Relaxed structures: amorphous SiO2/HfO2 with an oxide layer of 75% Sc and 25% Eu

Each slab has the added oxide between SiO2 below and HfO2 above. Learned potentials melted, quenched and relaxed it. DFT then relaxed only its middle, for up to 12 steps.

A slab (Eu2Hf24O108Sc6Si24), relaxed in r2SCAN:
164
Lattice="10.5 0 0 0 10.5 0 0 0 29" pbc="T T F"
O 7.549 8.555 5.241
O 9.002 6.321 5.422
O 10.416 8.448 5.378
O 5.518 10.246 5.585
O 6.22 2.295 5.773
Si 8.935 7.883 5.782
O 3.552 1.296 5.883
O 8.865 1.651 5.966
O 2.024 6.709 6.035
O 2.268 9.375 5.994
O 0.997 1.225 6.111
O 8.237 4.099 6.232
O 0.493 4.634 6.181
Si 5.123 1.172 6.263
Si 1.264 8.144 6.281
Si 6.49 9.203 6.32
Si 2.34 0.419 6.517
Si 7.66 2.62 6.485
Si 9.44 5.14 6.451
Si 10.136 1.412 6.936
Si 1.809 5.321 6.901
O 3.163 4.462 7.203
O 5.609 8.139 7.175
O 8.773 8.165 7.391
O 7.305 10.165 7.368
O 9.89 0.076 7.814
O 0.75 8.021 7.831
O 5.156 1.197 7.901
O 9.471 5.821 7.928
O 10.246 2.674 7.964
O 2.434 0.303 8.126
O 7.465 2.416 8.089
Si 8.641 9.618 8.093
O 1.423 5.681 8.454
O 5.323 3.706 8.601
Si 4.047 4.688 8.595
O 4.529 6.225 8.607
Si 0.167 6.698 8.627
Si 5.025 7.752 8.651
Si 6.013 2.256 8.798
O 3.753 8.69 9.068
Si 9.322 2.939 9.31
Si 2.897 9.997 9.486
O 6.247 7.844 9.708
O 8.477 9.31 9.659
O 9.051 4.285 9.958
O 3.267 4.527 9.965
O 10.354 7.061 10.113
O 9.197 1.647 10.279
O 3.861 0.362 10.428
O 5.927 1.918 10.362
O 1.593 9.603 10.391
Si 7.334 8.621 10.615
Si 4.637 1.451 11.32
Si 3.07 4.119 11.49
O 6.687 9.763 11.47
O 3.519 2.592 11.581
Si 9.768 7.127 11.579
O 8.175 7.519 11.575
O 1.463 4.224 11.686
Si 9.382 1.53 11.907
Si 1.018 9.657 11.917
O 0.077 0.483 12.11
O 0.1 8.331 12.285
O 9.878 5.717 12.383
O 9.671 3.048 12.531
O 3.9 5.002 12.575
Si 0.205 4.329 12.671
O 5.116 1.112 12.797
O 8.12 1.169 12.852
O 2.151 9.73 13.03
Sc 6.485 10.323 13.32
O 6.423 4.424 13.533
O 6.229 8.434 13.76
Si 4.875 4.855 13.918
Sc 7.676 2.864 14.008
O 0.771 4.231 14.178
Eu 7.524 6.681 14.187
O 5.02 6.277 14.673
O 4.121 3.703 14.828
Sc 2.457 10.336 14.841
O 9.659 6.511 14.946
O 4.392 10.061 15.153
O 6.743 1.752 15.357
Hf 2.175 3.771 15.51
Sc 5.213 8.18 15.454
O 2.328 1.738 15.598
O 8.866 3.143 15.573
Sc 0.871 7.153 15.605
O 7.465 5.475 16.004
O 2.166 5.718 16.013
O 1.743 8.9 16.024
Eu 4.687 1.614 16.147
O 7.137 8.351 16.101
Sc 9.469 4.922 16.343
O 0.792 3.727 17.144
Hf 7.695 2.527 17.153
O 0.108 6.656 17.445
O 3.184 3.551 17.538
O 5.888 3.474 17.603
O 5.919 0.071 17.691
O 0.68 0.272 17.739
O 3.239 0.367 17.677
O 5.456 7.231 17.666
Hf 6.803 5.47 17.872
O 8.419 4.213 17.984
Hf 7.018 8.813 18.014
Hf 1.828 1.971 18.11
Hf 1.833 5.401 18.143
O 2.652 7.279 18.065
Hf 2.033 9.216 18.081
O 8.524 1.266 18.305
O 7.976 6.856 18.659
O 8.834 9.118 18.776
Hf 4.672 0.276 19.306
Hf 9.877 0.3 19.27
Hf 4.561 3.577 19.295
Hf 4.292 7.197 19.345
Hf 9.82 7.249 19.272
O 3.351 5.32 19.444
O 3.317 1.97 19.504
O 3.438 9.097 19.512
O 0.658 8.889 19.626
O 0.647 1.881 19.704
O 5.803 5.382 19.676
O 0.594 5.671 19.705
O 5.898 8.897 19.749
O 5.812 1.955 19.79
O 4.671 0.201 21.387
O 9.922 0.199 21.379
O 4.666 3.704 21.389
O 9.918 3.707 21.379
O 4.668 7.201 21.389
O 9.919 7.2 21.379
O 1.949 0.196 21.578
O 7.196 0.198 21.58
O 1.946 3.696 21.581
O 7.193 3.7 21.584
O 1.946 7.196 21.583
O 7.195 7.198 21.585
Hf 0.836 1.945 21.863
Hf 6.083 1.948 21.873
Hf 0.833 5.446 21.866
Hf 6.081 5.45 21.874
Hf 0.836 8.945 21.864
Hf 6.084 8.949 21.872
Hf 3.418 0.195 22.971
Hf 8.672 0.197 22.965
Hf 3.417 3.695 22.973
Hf 8.671 3.699 22.967
Hf 3.418 7.195 22.973
Hf 8.672 7.197 22.968
O 4.714 1.949 23.344
O 9.966 1.951 23.333
O 4.712 5.45 23.347
O 9.964 5.451 23.34
O 4.714 8.948 23.344
O 9.966 8.947 23.335
O 2.272 1.944 23.394
O 7.527 1.948 23.394
O 2.271 5.443 23.396
O 7.524 5.448 23.397
O 2.272 8.947 23.395
O 7.526 8.95 23.395

A slab (Eu2Hf24O108Sc6Si24), relaxed in r2SCAN:
164
Lattice="10.5 0 0 0 10.5 0 0 0 29" pbc="T T F"
O 5.884 4.93 5.341
O 6.747 2.186 5.428
O 7.482 9.965 5.494
O 4.007 6.961 5.626
O 6.456 7.503 5.639
O 4.28 2.982 5.79
O 2.08 8.963 5.834
O 2.395 1.121 5.91
Si 5.82 3.424 5.997
O 1.711 3.65 5.994
O 1.597 6.34 5.963
Si 5.43 6.338 6.069
Si 7.099 0.85 6.294
Si 2.645 7.499 6.315
Si 7.484 8.54 6.306
Si 2.865 2.581 6.431
O 9.919 5.189 6.413
O 8.898 7.745 6.352
Si 1.023 4.974 6.605
Si 1.762 10.338 6.664
O 0.201 0.15 6.994
O 5.765 0.5 7.194
Si 9.241 6.435 7.242
O 8.332 1.097 7.314
O 6.34 3.605 7.538
O 5.428 6.012 7.684
O 7.943 5.783 7.934
O 2.886 7.628 7.92
O 7.07 8.876 7.854
O 3.097 2.569 8.03
Si 9.657 0.679 8.124
O 2.472 10.2 8.108
O 1.308 4.886 8.207
Si 6.574 5.019 8.321
O 10.321 6.966 8.364
Si 6.027 9.979 8.444
Si 3.154 8.936 8.842
O 10.076 2.051 8.919
O 4.735 9.194 8.972
O 9.431 9.98 9.189
Si 0.428 5.709 9.299
O 6.738 0.266 9.645
Si 3.158 2.739 9.65
O 10.042 4.502 9.933
O 6.386 4.963 9.9
O 3.977 4.064 10.083
O 1.676 2.928 10.207
Si 0.064 2.951 10.192
O 2.342 8.727 10.191
O 3.841 1.45 10.428
O 1.024 6.478 10.598
Si 9.001 9.284 10.573
O 8.057 8.034 10.698
Si 5.119 4.832 10.935
O 7.466 2.424 11.004
Si 7.068 0.876 11.085
Si 1.282 7.983 11.112
O 10.402 8.831 11.329
O 4.672 6.263 11.513
O 8.419 0.017 11.606
O 10.157 2.407 11.641
Si 4.186 0.894 11.936
O 5.807 0.643 12.055
Si 7.274 3.497 12.249
O 5.686 3.906 12.16
O 8.177 4.799 12.2
O 3.632 9.846 12.169
Eu 8.481 6.826 12.559
O 1.889 7.964 12.6
Sc 4.819 7.57 12.944
O 3.587 1.759 13.119
Eu 9.944 1.079 13.235
Si 2.468 9.375 13.259
O 6.687 7.674 13.527
O 7.645 2.626 13.581
O 1.34 10.446 13.583
O 3.463 8.651 14.321
O 4.561 6.477 14.644
O 9.044 6.796 14.8
Sc 3.347 1.881 15.053
O 3.791 3.944 15.118
O 6.392 4.668 15.308
O 9.138 1.578 15.352
Hf 7.211 2.807 15.545
O 1.49 2.894 15.544
Si 4.864 5.085 15.452
Sc 7.278 7.624 15.535
O 5.488 1.84 15.555
O 7.409 9.641 15.663
O 3.757 0.019 15.946
O 10.184 8.986 15.929
O 1.806 6.807 16.055
Hf 3.577 7.757 16.132
Sc 2.216 4.662 16.319
Hf 5.635 0.012 16.434
Hf 10.259 7.075 16.407
Sc 10.28 2.843 16.62
Hf 9.148 10.452 16.636
O 5.589 8.136 16.816
O 8.365 3.792 16.852
O 4.218 5.702 16.888
O 0.347 4.855 17.141
O 0.37 0.944 17.233
O 7.319 1.18 17.24
O 8.296 7.271 17.354
O 3.39 8.42 18.018
O 2.657 4.037 18.185
O 5.964 4.055 18.166
O 0.064 7.678 18.358
O 5.407 10.315 18.422
O 9.058 10.411 18.741
O 9.752 2.833 18.774
Hf 7.899 4.125 18.789
Hf 4.361 4.742 18.935
Hf 5.329 8.171 18.878
Hf 7.157 0.595 19.144
Hf 0.413 0.862 19.218
Hf 0.721 4.288 19.181
Sc 1.869 7.829 19.189
O 9.434 5.434 19.337
Hf 8.756 7.319 19.297
O 4.33 6.573 19.432
O 7.089 6.134 19.624
O 7.099 9.038 19.685
O 1.489 9.725 19.725
O 1.534 2.43 19.774
O 7.212 2.465 19.776
O 1.689 5.928 19.798
O 0.284 0.748 21.34
O 5.535 0.745 21.342
O 5.531 4.235 21.344
O 0.282 7.734 21.34
O 5.533 7.735 21.337
O 0.28 4.235 21.35
O 2.809 0.738 21.531
O 8.059 0.742 21.538
O 2.805 4.234 21.544
O 8.056 4.238 21.547
O 2.805 7.732 21.528
O 8.056 7.74 21.535
Hf 1.689 2.485 21.83
Hf 6.94 2.489 21.832
Hf 1.688 5.982 21.829
Hf 6.941 5.988 21.826
Hf 1.693 9.486 21.817
Hf 6.943 9.49 21.825
Hf 4.275 0.735 22.921
Hf 9.528 0.739 22.925
Hf 4.276 4.233 22.927
Hf 9.524 4.237 22.933
Hf 4.273 7.732 22.916
Hf 9.525 7.738 22.922
O 0.317 2.485 23.304
O 5.564 2.487 23.301
O 0.315 5.99 23.301
O 5.564 5.987 23.293
O 0.316 9.49 23.284
O 3.126 9.483 23.342
O 5.564 9.486 23.289
O 3.125 2.481 23.356
O 8.377 2.488 23.36
O 3.126 5.988 23.353
O 8.375 5.993 23.355
O 8.377 9.489 23.353

A slab (Eu2Hf24O108Sc6Si24), relaxed in r2SCAN:
164
Lattice="10.5 0 0 0 10.5 0 0 0 29" pbc="T T F"
O 0.84 8.941 5.239
O 9.098 7.178 5.481
O 3.725 9.862 5.502
O 5.346 7.885 5.558
O 8.989 4.465 5.744
O 6.382 10.398 5.693
O 1.665 0.791 5.806
O 8.192 1.866 5.899
O 4.191 5.452 5.934
Si 2.143 9.735 5.943
O 2.261 3.598 5.97
O 6.791 5.821 5.959
Si 9.937 8.491 6.018
Si 5.168 9.394 6.126
O 8.937 9.77 6.108
Si 8.383 5.905 6.228
Si 7.77 0.373 6.407
Si 5.375 6.476 6.357
Si 1.586 2.216 6.568
Si 9.028 3.075 6.595
O 0.037 2.566 6.774
Si 2.922 4.879 6.762
O 1.899 6.135 7.001
O 2.336 8.826 7.304
O 10.449 7.977 7.473
Si 1.474 7.513 7.781
O 5.347 9.317 7.754
O 8.534 5.994 7.853
O 7.542 0.557 8.002
O 2.355 1.893 7.954
O 5.153 6.781 7.954
O 8.458 3.424 8.093
O 3.437 4.273 8.193
Si 5.214 8.133 8.869
Si 2.932 2.97 9.008
Si 8.52 4.809 8.964
O 1.479 7.176 9.351
Si 8.052 0.603 9.56
O 3.858 8.216 9.723
O 9.904 4.846 9.797
O 1.687 3.56 9.901
O 7.293 5.044 9.934
O 3.934 2.236 10.038
O 6.379 8.039 9.952
O 8.512 9.58 9.974
O 9.269 1.531 10.08
O 6.761 1.073 10.495
Si 0.556 4.294 10.768
Si 1.094 7.235 10.9
O 3.402 10.354 11.044
O 10.105 7.778 11.149
Si 3.587 8.786 11.21
Si 3.69 1.38 11.407
Si 8.95 8.906 11.379
O 6.013 3.538 11.53
Si 6.87 4.906 11.486
O 1.199 5.689 11.502
Si 6.229 7.738 11.547
O 2.211 8.088 11.717
Si 6.481 2.008 11.8
O 5.918 6.178 11.813
Sc 9.685 1.605 12.017
O 2.335 1.892 12.097
O 0.07 3.48 12.066
O 7.658 8.219 12.119
O 4.908 8.506 12.124
O 5.019 1.479 12.396
O 9.534 10.026 12.383
O 8.065 4.833 12.521
O 7.801 2.054 12.78
Si 1.853 1.863 13.677
Sc 1.284 5.121 13.678
O 0.34 1.3 13.777
O 2.156 3.393 14.171
Hf 8.292 3.937 14.311
O 9.957 5.614 14.298
O 2.953 1.007 14.456
Sc 10.097 9.837 14.454
O 2.378 6.15 14.808
Eu 4.433 2.835 14.93
O 6.567 3.496 15.025
O 8.772 8.128 15.001
O 1.179 9.212 15.123
Si 9.152 6.579 15.337
O 7.799 5.647 15.424
O 9.388 3.059 15.75
O 9.103 0.088 16.127
O 4.545 4.709 16.243
Eu 2.81 10.12 16.249
O 4.768 1.268 16.329
Hf 3.057 5.98 16.63
O 3.905 8.031 16.676
Sc 7.907 9.074 16.693
Sc 6.5 4.807 16.819
O 9.918 6.646 16.76
Hf 9.892 1.726 17.103
O 1.332 1.716 17.257
O 1.747 4.418 17.334
O 6.695 7.035 17.709
O 6.588 2.973 17.901
O 6.451 9.927 17.889
O 1.602 6.768 17.998
O 1.357 9.697 17.977
Hf 5.21 1.444 18.205
O 8.297 4.865 18.175
Hf 10.469 5.192 18.161
Sc 0.179 8.178 18.294
Hf 5.019 8.201 18.318
O 8.821 8.952 18.44
O 3.991 10.273 18.438
O 4.181 6.197 18.535
O 10.068 3.227 18.676
O 8.683 1.201 18.759
O 3.771 2.596 18.797
Hf 1.869 2.895 18.889
Hf 7.911 3.15 19.368
O 9.688 6.585 19.406
Hf 7.711 6.486 19.471
Hf 2.416 9.96 19.632
Hf 7.651 10.146 19.578
Hf 2.647 6.592 19.704
O 1.419 4.809 19.918
O 3.754 8.294 19.877
O 6.467 1.294 20.011
O 6.643 8.283 20.038
O 1.47 1.23 20.05
O 6.799 4.789 20.111
O 1.248 8.267 20.115
O 2.551 3.03 21.715
O 7.8 3.041 21.707
O 2.553 6.536 21.714
O 7.803 6.527 21.707
O 2.55 10.032 21.715
O 7.798 10.029 21.706
O 0.026 3.035 21.901
O 5.274 3.034 21.902
O 0.029 6.535 21.906
O 5.277 6.533 21.9
O 0.023 10.034 21.901
O 5.272 10.034 21.902
Hf 1.143 1.284 22.197
Hf 6.389 1.284 22.19
Hf 1.146 4.784 22.198
Hf 6.397 4.784 22.192
Hf 1.145 8.285 22.199
Hf 6.392 8.284 22.189
Hf 3.811 3.032 23.297
Hf 9.058 3.033 23.291
Hf 3.813 6.532 23.295
Hf 9.058 6.531 23.293
Hf 3.808 10.032 23.298
Hf 9.056 10.032 23.29
O 2.517 1.282 23.669
O 4.96 1.284 23.722
O 7.766 1.285 23.655
O 10.207 1.283 23.719
O 2.522 4.785 23.667
O 4.964 4.783 23.72
O 7.769 4.786 23.668
O 10.211 4.782 23.721
O 2.52 8.285 23.671
O 4.962 8.282 23.719
O 7.768 8.281 23.659
O 10.208 8.285 23.723

A slab (Eu2Hf24O108Sc6Si24), relaxed in r2SCAN:
164
Lattice="10.5 0 0 0 10.5 0 0 0 29" pbc="T T F"
O 9.739 0.756 5.252
O 1.187 9.284 5.381
O 9.006 8.667 5.58
O 8.738 3.546 5.679
O 8.251 6.157 5.663
Si 10.173 9.781 5.838
O 2.245 6.961 6.038
O 3.973 8.956 5.981
O 6.047 0.08 6.097
Si 9.345 2.083 6.162
O 5.645 2.652 6.188
O 3.972 4.904 6.188
O 6.487 8.022 6.25
Si 2.411 8.58 6.253
Si 8.047 7.609 6.377
Si 8.325 4.835 6.6
O 3.032 2.526 6.706
Si 5.438 9.182 6.656
O 0.265 2.458 6.828
Si 4.377 3.445 6.82
Si 6.451 1.424 6.9
O 8.058 1.578 7.023
Si 2.793 5.747 6.967
O 1.712 4.614 7.439
O 6.914 4.845 7.447
Si 1.647 2.975 7.461
O 10.213 9.863 7.459
O 9.506 5.06 7.713
O 2.159 9.079 7.789
O 8.411 7.379 7.986
O 3.34 6.514 8.279
O 5.422 9.258 8.299
O 5.941 1.275 8.433
O 4.755 3.789 8.38
O 0.404 7.352 8.382
Si 0.667 8.96 8.403
Si 9.608 6.411 8.611
Si 6.05 4.673 8.828
O 1.731 2.239 8.89
Si 5.652 10.469 9.338
O 5.571 6.061 9.475
O 9.737 3.21 9.767
O 7.176 4.023 9.845
Si 4.037 6.556 9.762
O 9.208 5.854 10.049
O 0.563 9.253 10.031
Si 0.757 2.731 10.106
O 3.91 8.035 10.323
O 6.918 10.186 10.314
O 4.433 0.345 10.433
Si 8.688 4.311 10.388
O 1.449 4.015 10.771
O 3.478 5.53 10.91
O 0.761 1.431 11.053
O 3.861 2.915 11.19
O 8.696 1.306 11.494
Si 7.294 0.573 11.635
Si 4.548 1.551 11.64
Si 2.867 4.184 11.553
Si 0.509 8.797 11.612
O 6.149 1.705 11.829
Sc 3.816 9.183 11.856
O 8.789 4.425 11.987
O 10.27 7.439 12.024
Si 10.143 1.129 12.184
O 1.942 8.807 12.411
O 10.331 10.033 12.537
O 5.299 8.398 12.83
O 3.921 0.775 12.919
O 7.395 10.057 12.885
O 2.521 4.087 13.109
Hf 9.272 5.973 13.069
O 7.68 7.32 13.204
O 10.388 2.161 13.362
Si 6.766 8.666 13.382
O 0.221 4.98 14.261
Hf 1.326 3.037 14.423
O 5.29 4.92 14.497
O 8.16 5.158 14.536
Eu 1.134 9.309 14.614
O 1.629 0.988 14.923
Sc 6.587 6.318 14.869
Sc 3.631 1.002 15.044
O 6.637 8.694 15.027
O 10.376 7.412 15.07
O 3.407 9.364 15.144
O 3.184 2.999 15.415
Si 0.588 6.009 15.524
O 9.629 10.029 15.575
O 8.155 2.083 15.722
O 2.184 5.978 15.657
Hf 3.886 4.885 15.772
Sc 8.838 3.917 15.938
O 0.214 2.98 16.097
O 4.992 6.799 16.328
Hf 4.901 8.834 16.298
Sc 8.597 8.451 16.353
O 5.011 0.496 16.555
Hf 10.174 1.111 16.655
O 7.585 6.698 16.685
O 10.288 5.471 16.819
Sc 7.079 1.037 16.995
O 7.168 9.479 17.504
O 4.636 4.463 17.559
O 7.902 4.473 17.743
O 0.889 10.438 17.672
O 8.861 1.407 18.089
Hf 6.136 5.848 18.109
O 4.061 9.106 18.064
O 9.561 8.108 18.158
Hf 9.2 6.023 18.433
O 6.118 1.803 18.595
Hf 4.561 0.5 18.78
O 3.374 1.986 19
O 1.667 7.589 19.013
O 4.953 6.952 19.106
Hf 0.67 9.273 19.24
O 7.553 6.926 19.252
Eu 7.898 3.005 19.474
Hf 4.06 3.767 19.474
Hf 7.683 8.903 19.457
Hf 3.45 7.967 19.703
O 5.985 4.534 19.825
O 9.394 4.826 19.921
O 2.685 4.949 19.968
O 2.567 9.891 19.956
O 5.956 9.943 19.953
O 9.348 9.892 19.987
O 0.669 3.475 21.593
O 4.194 3.476 21.596
O 7.682 3.474 21.599
O 0.684 8.726 21.591
O 4.203 8.728 21.588
O 7.693 8.725 21.594
O 0.684 0.754 21.784
O 4.189 0.755 21.782
O 7.687 0.755 21.791
O 0.686 6.001 21.791
O 4.191 6.003 21.792
O 7.687 6.004 21.797
Hf 2.436 4.895 22.076
Hf 5.939 4.89 22.085
Hf 9.433 4.889 22.082
Hf 2.438 10.145 22.069
Hf 5.94 10.14 22.072
Hf 9.435 10.14 22.075
Hf 0.681 2.227 23.176
Hf 4.186 2.226 23.177
Hf 7.683 2.227 23.184
Hf 0.69 7.479 23.177
Hf 4.194 7.481 23.176
Hf 7.692 7.481 23.183
O 2.428 3.525 23.543
O 2.444 8.779 23.54
O 2.434 1.086 23.594
O 5.931 1.08 23.6
O 9.436 1.081 23.602
O 5.933 3.523 23.561
O 9.427 3.524 23.56
O 2.44 6.339 23.6
O 5.939 6.335 23.608
O 9.443 6.333 23.606
O 5.944 8.777 23.552
O 9.44 8.776 23.554

A slab (Eu2Hf24O108Sc6Si24), relaxed in r2SCAN:
164
Lattice="10.5 0 0 0 10.5 0 0 0 29" pbc="T T F"
O 8.508 2.124 5.41
O 8 7.351 5.421
O 0.157 7.94 5.377
O 2.84 7.321 5.46
O 0.565 1.267 5.564
O 5.884 2.443 5.649
O 5.411 6.386 5.625
O 2.162 9.77 5.574
O 3.276 1.653 5.781
O 7.429 4.682 5.778
O 9.048 9.944 5.776
Si 9.534 1 6.043
Si 1.643 8.293 5.957
Si 9.2 8.319 6.027
Si 7.337 3.072 6.083
Si 6.974 6.236 6.096
Si 1.981 0.748 6.19
Si 3.934 6.487 6.319
O 3.195 5.057 6.544
Si 4.66 1.943 6.599
O 4.979 0.571 7.415
O 9.583 1.3 7.646
O 9.196 7.953 7.63
O 1.437 8.235 7.554
O 7.467 2.858 7.691
O 4.41 3.12 7.688
O 7.012 6.582 7.698
O 1.915 0.639 7.835
Si 3.121 4.091 7.832
O 4.149 7.168 7.761
O 1.792 3.168 7.964
O 7.395 0.229 8.261
Si 8.22 1.629 8.449
Si 5.835 0.018 8.668
Si 8.152 7.243 8.658
Si 1.863 1.843 8.927
O 5.384 9.03 9.093
O 3.232 4.948 9.184
O 8.822 5.872 9.184
Si 4.439 7.702 9.227
Si 1.455 7.935 9.164
O 0.815 6.469 9.624
O 2.962 8.087 9.774
O 3.214 1.852 9.88
O 7.87 8.245 9.864
O 5.642 1.011 10.011
O 0.715 1.786 10.037
O 8.433 2.137 9.953
O 0.611 9.078 9.958
O 5.085 6.501 10.123
Si 9.976 5.822 10.297
O 5.095 3.697 10.442
Si 4.238 5.108 10.46
Si 4.621 2.154 10.639
O 9.896 4.301 10.866
Si 8.889 3.063 11.234
Si 8.491 8.115 11.353
O 9.434 6.808 11.483
Si 0.5 9.325 11.572
Si 0.852 1.749 11.681
O 3.457 5.288 11.821
O 9.321 9.473 11.757
O 1.185 0.205 12.071
O 9.779 1.976 12.113
O 7.616 3.146 12.199
O 4.662 1.892 12.278
O 7.22 7.998 12.297
O 1.779 2.815 12.372
O 1.074 8.122 12.417
Eu 7.486 1.024 12.801
Eu 2.46 4.539 13.53
Si 4.574 2.177 13.922
Si 7.245 7.835 13.921
O 6.28 6.533 14.239
Sc 0.866 7.323 14.2
O 0.317 5.285 14.286
O 2.775 6.762 14.26
O 6.164 9.019 14.279
O 4.594 3.746 14.42
O 8.793 8.015 14.437
O 5.872 1.349 14.456
O 8.552 0.576 14.56
O 3.195 1.541 14.573
Sc 4.414 7.729 14.631
O 0.938 9.27 14.995
Hf 2.29 0.121 15.613
O 3.951 9.474 15.614
Hf 9.531 9.824 15.594
Sc 5.892 5.178 15.733
Sc 9.666 5.366 15.875
Sc 6.006 10.275 15.881
O 0.393 0.931 16.26
O 0.263 6.954 16.312
O 4.664 6.655 16.354
O 7.728 9.296 16.447
O 7.702 5.994 16.458
O 9.988 3.957 17.405
O 2.756 0.836 17.492
O 5.756 1.062 17.502
O 5.501 3.932 17.486
Sc 0.806 2.266 17.707
O 2.538 3.424 17.72
O 9.756 9.162 17.702
Hf 7.699 7.735 17.765
O 5.797 8.98 17.78
O 2.452 8.549 17.885
Hf 4.267 2.249 18.036
Hf 0.59 7.637 18.121
Hf 4.343 7.613 18.117
O 9.217 6.665 18.637
O 6.248 6.671 18.69
O 1.044 5.948 19.061
O 3.928 5.948 19.122
O 0.686 0.823 19.159
Hf 5.897 4.824 19.234
Hf 9.614 4.781 19.211
Hf 6.092 10.376 19.245
O 7.841 0.882 19.279
Hf 2.462 4.625 19.33
Hf 2.502 10.144 19.274
Hf 9.442 10.278 19.382
O 4.227 0.872 19.548
O 7.749 4.06 19.639
O 7.758 8.851 19.653
O 0.695 3.51 19.773
O 4.295 3.485 19.762
O 4.183 8.838 19.797
O 0.745 8.858 19.829
O 2.492 4.764 21.404
O 5.989 4.771 21.402
O 9.491 4.765 21.399
O 2.493 10.012 21.403
O 5.991 10.02 21.4
O 9.488 10.016 21.401
O 2.49 2.235 21.596
O 5.99 2.243 21.594
O 9.491 2.238 21.596
O 2.49 7.485 21.597
O 5.99 7.493 21.601
O 9.491 7.488 21.591
Hf 0.742 3.352 21.886
Hf 4.239 3.356 21.885
Hf 7.741 3.356 21.883
Hf 0.741 8.601 21.883
Hf 4.239 8.604 21.887
Hf 7.741 8.607 21.884
Hf 2.49 0.766 22.988
Hf 5.99 0.77 22.984
Hf 9.489 0.767 22.985
Hf 2.49 6.016 22.989
Hf 5.99 6.019 22.988
Hf 9.49 6.018 22.983
O 0.74 1.913 23.415
O 4.239 1.915 23.412
O 7.739 1.917 23.409
O 0.74 4.722 23.357
O 4.241 4.723 23.36
O 7.741 4.724 23.357
O 0.737 7.164 23.412
O 4.238 7.165 23.416
O 7.743 7.167 23.41
O 0.739 9.972 23.354
O 4.241 9.973 23.361
O 7.74 9.974 23.358

A slab (Eu2Hf24O108Sc6Si24), relaxed in r2SCAN:
164
Lattice="10.5 0 0 0 10.5 0 0 0 29" pbc="T T F"
O 2.934 7.616 5.096
O 2.021 5.082 5.25
O 2.283 10.496 5.464
O 10.009 3.853 5.615
O 4.697 5.555 5.654
Si 3.159 6.142 5.78
O 1.854 2.555 5.87
O 7.084 4.106 5.871
Si 1.091 3.98 6.048
Si 2.674 8.983 5.978
O 6.705 0.15 6.229
Si 2.622 1.268 6.448
O 4.266 1.364 6.436
O 9.384 10.019 6.425
Si 8.585 3.684 6.461
Si 6.032 5.204 6.544
O 4.204 9.258 6.556
Si 5.177 0.056 6.835
O 8.49 2.088 6.805
O 6.965 6.523 6.798
O 1.292 8.655 6.81
Si 8.154 0.487 6.956
O 9.471 7.399 7.028
Si 10.236 8.835 7.221
O 2.877 6.383 7.367
O 1.141 4.42 7.614
O 8.774 4.814 7.642
Si 8.352 6.4 7.66
O 2.164 1.002 8.008
O 5.543 4.683 8.018
Si 2.068 5.465 8.431
O 5.476 10.496 8.398
O 8.065 0.122 8.534
O 10.206 9.215 8.801
O 3.16 4.41 9.077
O 5.25 2.549 9.186
Si 4.729 4.075 9.235
O 8.07 6.575 9.271
O 1.258 6.276 9.534
Si 2.379 0.709 9.589
Si 5.298 1.018 9.638
Si 9.098 10.082 9.645
O 1.954 9.686 9.959
O 3.841 0.782 10.245
O 1.501 1.79 10.429
O 9.62 0.879 10.54
O 8.06 4.037 10.529
O 5.106 4.724 10.643
Si 8.264 5.621 10.597
O 8.22 9.277 10.734
O 6.445 0.779 10.758
Si 0.78 6.324 11.108
O 9.716 5.935 11.224
Si 0.411 1.266 11.506
O 0.828 7.886 11.538
Si 1.754 9.182 11.495
Si 7.085 10.03 11.642
O 7.092 6.028 11.792
Si 5.859 4.879 12.038
O 1.724 5.408 12.012
O 6.06 8.938 12.133
Eu 8.089 2.595 12.198
O 3.152 8.91 12.238
O 0.981 10.426 12.232
O 10.419 2.306 12.635
O 7.697 0.443 12.843
O 6.261 3.547 12.808
O 4.888 5.755 13.019
Sc 6.158 7.419 13.293
Sc 2.943 5.024 13.463
Si 3.589 9.236 13.775
O 8.908 8.836 13.896
O 4.239 0.167 13.968
O 2.653 3.15 14.127
O 4.556 8.022 14.322
O 9.721 6.164 14.52
Sc 0.854 2.355 14.65
Hf 8.58 0.172 14.716
O 8.269 2.332 14.747
O 2.288 8.932 14.725
O 10.446 0.512 14.902
O 2.125 6.091 14.916
Si 8.989 7.56 14.855
O 7.354 7.255 15.036
Eu 4.1 1.823 15.304
O 0.303 3.819 15.87
Si 7.539 3.078 16.004
Hf 0.509 5.696 15.987
Sc 3.341 7.355 15.996
O 2 1.182 16.119
O 7.308 4.666 16.057
Sc 1.116 9.742 16.093
O 4.55 5.493 16.235
O 9.963 8.014 16.168
O 6.14 2.262 16.291
Hf 6.328 6.366 16.625
O 8.248 10.419 16.603
O 4.964 7.971 17.033
O 4.457 0.34 17.321
O 2.402 8.672 17.325
O 8.391 2.776 17.404
O 3.711 2.883 17.524
O 2.286 5.814 17.728
O 10.009 5.908 17.804
O 7.7 7.133 17.921
Sc 2.08 1.887 17.98
O 10.448 9.902 18.008
Hf 4.134 4.725 18.141
Hf 9.043 0.947 18.165
Hf 9.485 7.938 18.247
Hf 5.636 1.609 18.279
O 0.184 2.436 18.341
Hf 4.087 9.149 18.372
O 5.701 5.914 18.544
Hf 9.648 4.101 18.674
O 7.285 0.747 19.05
O 5.661 3.396 19.124
O 2.428 0.402 19.278
O 5.878 8.949 19.356
O 0.603 7.869 19.488
Hf 1.741 6.199 19.693
Hf 6.718 7.126 19.804
O 3.228 4.805 19.927
Hf 0.894 9.829 19.925
O 3.418 7.889 19.987
O 8.472 8.474 19.97
O 9.867 0.771 20.061
O 4.932 0.912 20.12
O 8.32 3.96 20.124
O 0.29 4.843 20.115
Hf 6.492 10.169 20.918
Hf 6.467 3.379 21.01
O 5.632 5.258 21.093
O 7.999 6.401 21.315
O 7.341 1.581 21.526
O 5.976 7.912 21.572
O 2.449 9.721 21.571
O 2.084 3.076 21.696
O 2.303 6.336 21.711
O 10.46 9.696 21.694
Hf 3.66 1.084 21.833
O 10.345 6.554 21.948
Hf 9.266 0.941 21.985
O 4.708 2.903 21.985
Hf 3.603 4.697 22.01
Hf 9.299 4.764 21.95
Hf 3.891 8.121 22.019
O 9.954 2.86 22.189
O 4.887 10.045 22.257
Hf 8.962 8.064 22.356
O 7.959 9.857 22.353
O 7.39 4.277 22.73
Hf 6.516 6.141 22.809
O 4.521 6.287 23.071
Hf 1.267 9.794 23.283
Hf 1.091 2.909 23.39
Hf 1.206 6.447 23.409
O 2.479 1.126 23.496
O 2.56 8.172 23.649
O 10.475 0.944 23.677
O 2.472 4.551 23.719
O 10.496 4.735 23.73
O 7.792 7.267 23.761
O 0.033 8.204 23.834
